Relaxed structures from a DFT study of these cases:
- the reaction O-H* + MoF6 → O-MoF5* + HF (with that O pulled off the surface) on amorphous HfO2 with 6.7 OH per nm²
- the reaction MoF6 → MoF5* + F* (with one of the surface's O pulled off it and onto the Mo in the product's settled form) on amorphous HfO2 with 6.7 OH per nm²
- MoF6 adsorbed on amorphous HfO2 with 6.7 OH per nm²

They can include metastable forms and reference structures, such as a clean host or a free molecule. Learned potentials proposed many of the starting structures, and made any amorphous part.

A slab (H14Hf28O63), relaxed in r2SCAN+rVV10 with the first 49 atoms held:
105
Lattice="11.0452 0 0 -0.3012 10.8186 0 0 0 32.5" pbc="T T F"
H 3.936 6.808 6
O 4.146 7.474 6.655
H 0.503 1.544 7.021
H 2.618 3.776 7.006
O 1.034 0.885 7.479
O 1.971 3.436 7.627
H 6.892 8.544 7.691
O 1.544 9.102 7.87
O 9.528 8.735 8.066
Hf 3.057 7.979 8.209
H 4.377 10.627 8.22
O 2.018 6.307 8.3
O 4.565 9.685 8.312
O 6.901 8.256 8.61
Hf -0.088 9.996 8.558
O 10.165 4.413 8.75
Hf 2.333 1.742 8.914
O 4.261 1.958 8.916
Hf 1.026 4.792 8.981
H 6.879 6.044 8.958
O 9.872 0.572 9.287
O 6.962 5.309 9.578
O 7.57 2.533 9.751
Hf 8.725 8.243 9.782
O 1.72 0.124 9.932
Hf 5.617 9.168 10.042
O 1.548 3.061 10.13
Hf 8.717 4.309 10.109
O 3.958 7.954 10.117
Hf 5.618 2.347 10.356
O 9.403 6.454 10.39
O 10.53 9.066 10.431
O 5.564 0.263 10.567
Hf 8.797 1.012 10.78
O 7.66 9.826 10.836
O 0.983 5.385 10.872
O 5.046 4.194 10.951
O 6.887 7.56 10.973
O 9.74 2.813 11.216
Hf 6.206 5.764 11.69
O 1.466 8.172 11.661
Hf 0.732 10.249 11.7
Hf -0.152 6.857 11.828
Hf 0.517 3.438 11.92
O 7.726 4.499 11.956
O 4.279 2.08 12.061
O 6.846 1.814 12.203
Hf 3.387 7.977 12.179
O 5.192 9.052 12.168
O 9.957 0.164 12.262
O 0.98 1.477 12.338
O 4.173 6.113 12.328
O 2.797 10.178 12.55
Hf 5.154 0.301 12.635
O 10.297 5.037 12.594
Hf 7.384 8.697 12.744
Hf 4.026 4.005 12.766
O 9.406 8.091 12.79
O 2.089 3.871 13.16
O 6.733 6.885 13.467
O 6.69 10.459 13.488
Hf 7.482 3.125 13.61
O 5.773 4.242 13.608
O 0.451 9.904 13.728
O 0.39 6.871 13.917
Hf 10.79 1.062 13.99
O -0.071 3.154 14.23
O 3.019 8.109 14.241
O 8.861 1.724 14.261
O 4.433 0.15 14.532
Hf 10.225 5.152 14.58
O 8.282 4.697 14.804
Hf 10.157 8.594 14.753
O 7.942 8.763 14.835
Hf 2.248 10.084 14.76
H 5.798 4.865 14.924
O 3.203 5.199 15.014
Hf 7.914 0.128 15.14
O 1.574 1.225 15.069
O 6.564 1.864 15.092
Hf 1.863 3.328 15.162
O 3.904 2.858 15.302
Hf 7.418 6.694 15.376
Hf 1.93 6.801 15.374
O 9.63 10.519 15.394
O 9.459 6.837 15.619
O 0.747 5.048 15.82
O 5.881 5.308 15.843
O 0.994 8.619 15.859
Hf 4.931 1.325 16.086
O 3.116 10.677 16.709
O 6.248 10.702 16.711
Hf 4.189 4.672 16.803
O 6.634 7.648 16.951
H 6.153 9.773 16.999
O 2.352 3.587 17.247
O 2.96 6.457 17.167
H 6.045 7.145 17.533
H 2.514 10.734 17.455
O 5.049 2.805 17.611
H 1.682 4.159 17.637
H 3.165 6.92 17.983
H 5.458 2.811 18.477
O 4.912 5.535 18.489
H 5.653 5.207 18.999

A slab (F5H13Hf28MoO63), relaxed in r2SCAN+rVV10 with the first 49 atoms held:
110
Lattice="11.0452 0 0 -0.3012 10.8186 0 0 0 32.5" pbc="T T F"
H 3.936 6.808 6
O 4.146 7.474 6.655
H 0.503 1.544 7.021
H 2.618 3.776 7.006
O 1.034 0.885 7.479
O 1.971 3.436 7.627
H 6.892 8.544 7.691
O 1.544 9.102 7.87
O 9.528 8.735 8.066
Hf 3.057 7.979 8.209
H 4.377 10.627 8.22
O 2.018 6.307 8.3
O 4.565 9.685 8.312
O 6.901 8.256 8.61
Hf -0.088 9.996 8.558
O 10.165 4.413 8.75
Hf 2.333 1.742 8.914
O 4.261 1.958 8.916
Hf 1.026 4.792 8.981
H 6.879 6.044 8.958
O 9.872 0.572 9.287
O 6.962 5.309 9.578
O 7.57 2.533 9.751
Hf 8.725 8.243 9.782
O 1.72 0.124 9.932
Hf 5.617 9.168 10.042
O 1.548 3.061 10.13
Hf 8.717 4.309 10.109
O 3.958 7.954 10.117
Hf 5.618 2.347 10.356
O 9.403 6.454 10.39
O 10.53 9.066 10.431
O 5.564 0.263 10.567
Hf 8.797 1.012 10.78
O 7.66 9.826 10.836
O 0.983 5.385 10.872
O 5.046 4.194 10.951
O 6.887 7.56 10.973
O 9.74 2.813 11.216
Hf 6.206 5.764 11.69
O 1.466 8.172 11.661
Hf 0.732 10.249 11.7
Hf -0.152 6.857 11.828
Hf 0.517 3.438 11.92
O 7.726 4.499 11.956
O 4.279 2.08 12.061
O 6.846 1.814 12.203
Hf 3.387 7.977 12.179
O 5.192 9.052 12.168
O 9.953 0.183 12.26
O 0.989 1.488 12.346
O 4.187 6.126 12.352
O 2.784 10.19 12.548
Hf 5.168 0.305 12.646
O 10.282 5.044 12.585
Hf 7.39 8.7 12.749
Hf 4.042 3.964 12.825
O 9.402 8.111 12.822
O 2.075 3.991 13.152
O 6.793 6.861 13.448
O 6.722 10.458 13.497
Hf 7.466 3.133 13.588
O 5.802 4.325 13.629
O 0.438 9.908 13.725
O 0.4 6.861 13.911
Hf 10.766 1.07 13.986
O -0.068 3.162 14.19
O 2.999 8.117 14.243
O 8.844 1.756 14.333
O 4.463 0.038 14.536
Hf 10.261 5.15 14.568
O 8.288 4.735 14.8
Hf 10.16 8.614 14.776
Hf 2.239 10.085 14.757
O 6.482 1.868 14.94
O 3.857 2.809 14.924
H 5.702 5.036 14.949
O 7.864 8.71 14.911
O 1.528 1.233 15.077
Hf 1.873 3.324 15.116
O 3.23 5.257 15.106
Hf 7.874 0.149 15.184
Hf 7.494 6.62 15.31
O 9.588 10.514 15.343
Hf 1.918 6.808 15.369
O 9.502 6.829 15.609
O 0.762 5.028 15.817
O 5.827 5.498 15.859
O 0.973 8.636 15.857
Hf 4.856 1.41 15.975
O 6.5 0.158 16.749
O 3.064 10.792 16.686
Hf 4.173 4.852 16.928
O 2.457 3.543 17.185
O 2.886 6.577 17.223
F 7.178 7.253 17.3
H 2.738 0.119 17.401
O 5.07 2.941 17.409
H 6.125 10.283 17.438
H 1.732 3.998 17.631
F 8.529 9.472 17.716
H 2.904 7.095 18.03
H 5.603 3.001 18.206
O 4.882 5.388 18.65
F 6.185 9.147 18.644
O 9.225 7.201 18.858
Mo 7.899 8.214 18.952
H 5.239 6.087 19.198
F 6.828 7.07 19.948
F 8.342 9.262 20.377

A slab (F6H14Hf28MoO63), relaxed in r2SCAN+rVV10 with the first 49 atoms held:
112
Lattice="11.0452 0 0 -0.3012 10.8186 0 0 0 32.5" pbc="T T F"
H 3.936 6.808 6
O 4.146 7.474 6.655
H 0.503 1.544 7.021
H 2.618 3.776 7.006
O 1.034 0.885 7.479
O 1.971 3.436 7.627
H 6.892 8.544 7.691
O 1.544 9.102 7.87
O 9.528 8.735 8.066
Hf 3.057 7.979 8.209
H 4.377 10.627 8.22
O 2.018 6.307 8.3
O 4.565 9.685 8.312
O 6.901 8.256 8.61
Hf -0.088 9.996 8.558
O 10.165 4.413 8.75
Hf 2.333 1.742 8.914
O 4.261 1.958 8.916
Hf 1.026 4.792 8.981
H 6.879 6.044 8.958
O 9.872 0.572 9.287
O 6.962 5.309 9.578
O 7.57 2.533 9.751
Hf 8.725 8.243 9.782
O 1.72 0.124 9.932
Hf 5.617 9.168 10.042
O 1.548 3.061 10.13
Hf 8.717 4.309 10.109
O 3.958 7.954 10.117
Hf 5.618 2.347 10.356
O 9.403 6.454 10.39
O 10.53 9.066 10.431
O 5.564 0.263 10.567
Hf 8.797 1.012 10.78
O 7.66 9.826 10.836
O 0.983 5.385 10.872
O 5.046 4.194 10.951
O 6.887 7.56 10.973
O 9.74 2.813 11.216
Hf 6.206 5.764 11.69
O 1.466 8.172 11.661
Hf 0.732 10.249 11.7
Hf -0.152 6.857 11.828
Hf 0.517 3.438 11.92
O 7.726 4.499 11.956
O 4.279 2.08 12.061
O 6.846 1.814 12.203
Hf 3.387 7.977 12.179
O 5.192 9.052 12.168
O 9.966 0.184 12.259
O 1.001 1.496 12.354
O 4.183 6.134 12.355
Hf 5.168 0.304 12.64
O 10.282 5.05 12.596
O 2.786 10.19 12.563
Hf 4.036 3.945 12.806
O 9.41 8.123 12.794
Hf 7.383 8.69 12.759
O 2.065 4.056 13.148
O 6.796 6.866 13.475
O 6.699 10.46 13.51
Hf 7.476 3.157 13.588
O 5.801 4.331 13.59
O 0.44 9.921 13.734
O 0.405 6.875 13.913
Hf 10.759 1.069 13.991
O -0.071 3.157 14.181
O 8.832 1.745 14.308
O 2.992 8.116 14.254
O 4.461 0.097 14.54
Hf 10.241 5.157 14.579
Hf 10.134 8.632 14.749
O 3.847 2.808 14.756
O 8.285 4.723 14.819
Hf 2.248 10.101 14.757
H 5.738 4.916 14.922
O 7.931 8.754 14.877
O 6.492 1.934 15.002
O 1.526 1.24 15.082
Hf 1.865 3.324 15.075
Hf 7.857 0.165 15.183
O 3.232 5.265 15.198
Hf 7.459 6.678 15.4
Hf 1.879 6.85 15.382
O 9.585 10.539 15.391
O 9.497 6.853 15.56
O 0.776 5.017 15.815
O 5.841 5.36 15.846
O 0.981 8.65 15.873
Hf 4.805 1.502 15.951
F 6.136 7.858 16.572
O 3.374 0.013 16.686
O 6.448 0.179 16.734
Hf 4.165 4.975 16.917
O 2.683 3.349 17.058
O 2.897 6.66 17.272
H 5.929 10.22 17.273
H 2.746 0.115 17.407
O 5.239 3.116 17.389
H 6.193 3.271 17.376
F 7.735 6.416 17.519
H 2.096 3.454 17.814
H 3.015 7.35 17.931
O 5.344 6.193 18.318
F 7.677 8.866 18.277
F 5.159 8.933 18.42
Mo 6.415 7.523 18.667
O 3.633 4.461 19.222
H 4.19 3.674 19.312
H 4.001 5.115 19.83
F 7.66 6.789 19.825
F 5.682 7.817 20.365

A slab (H14Hf28O63), relaxed in r2SCAN+rVV10 with the first 49 atoms held:
105
Lattice="11.0452 0 0 -0.3012 10.8186 0 0 0 32.5" pbc="T T F"
H 3.936 6.808 6
O 4.146 7.474 6.655
H 0.503 1.544 7.021
H 2.618 3.776 7.006
O 1.034 0.885 7.479
O 1.971 3.436 7.627
H 6.892 8.544 7.691
O 1.544 9.102 7.87
O 9.528 8.735 8.066
Hf 3.057 7.979 8.209
H 4.377 10.627 8.22
O 2.018 6.307 8.3
O 4.565 9.685 8.312
O 6.901 8.256 8.61
Hf -0.088 9.996 8.558
O 10.165 4.413 8.75
Hf 2.333 1.742 8.914
O 4.261 1.958 8.916
Hf 1.026 4.792 8.981
H 6.879 6.044 8.958
O 9.872 0.572 9.287
O 6.962 5.309 9.578
O 7.57 2.533 9.751
Hf 8.725 8.243 9.782
O 1.72 0.124 9.932
Hf 5.617 9.168 10.042
O 1.548 3.061 10.13
Hf 8.717 4.309 10.109
O 3.958 7.954 10.117
Hf 5.618 2.347 10.356
O 9.403 6.454 10.39
O 10.53 9.066 10.431
O 5.564 0.263 10.567
Hf 8.797 1.012 10.78
O 7.66 9.826 10.836
O 0.983 5.385 10.872
O 5.046 4.194 10.951
O 6.887 7.56 10.973
O 9.74 2.813 11.216
Hf 6.206 5.764 11.69
O 1.466 8.172 11.661
Hf 0.732 10.249 11.7
Hf -0.152 6.857 11.828
Hf 0.517 3.438 11.92
O 7.726 4.499 11.956
O 4.279 2.08 12.061
O 6.846 1.814 12.203
Hf 3.387 7.977 12.179
O 5.192 9.052 12.168
O 9.956 0.192 12.261
O 0.99 1.507 12.364
O 4.176 6.141 12.358
O 2.774 10.199 12.543
Hf 5.148 0.311 12.635
O 10.316 5.042 12.624
Hf 4.028 3.945 12.8
O 9.396 8.103 12.79
Hf 7.378 8.708 12.751
O 2.06 4.094 13.229
O 6.764 6.879 13.461
O 6.675 10.473 13.497
Hf 7.451 3.16 13.599
O 5.795 4.347 13.584
O 0.406 9.92 13.721
O 0.381 6.887 13.95
Hf 10.74 1.07 13.999
O 2.956 8.145 14.232
O 8.816 1.752 14.286
O -0.039 3.144 14.273
O 4.408 0.16 14.528
O 3.868 2.849 14.638
Hf 10.312 5.135 14.611
Hf 2.22 10.1 14.727
O 8.367 4.699 14.755
Hf 10.105 8.621 14.758
O 7.917 8.757 14.853
O 1.549 1.21 15.07
O 6.473 1.966 15.086
H 5.847 4.613 15.142
Hf 7.817 0.186 15.165
Hf 1.939 3.253 15.158
Hf 7.435 6.645 15.325
Hf 1.88 6.901 15.427
O 9.559 10.546 15.394
O 3.456 5.59 15.463
O 9.465 6.838 15.655
O 0.92 5.015 15.846
O 0.915 8.686 15.865
Hf 4.676 1.529 15.976
O 6.12 5.034 16.01
O 6.114 7.476 16.617
O 6.046 10.808 16.629
O 3.05 10.686 16.693
Hf 4.657 6.185 16.882
H 5.814 9.898 16.873
O 2.956 2.638 16.99
H 6.436 3.14 17.101
O 3.007 7.463 17.207
H 2.663 0.191 17.286
H 2.915 8.396 17.44
O 5.726 2.709 17.603
H 3.201 3.344 17.604
H 5.271 3.466 18.058
O 4.508 4.909 18.46
H 4.301 5.072 19.381
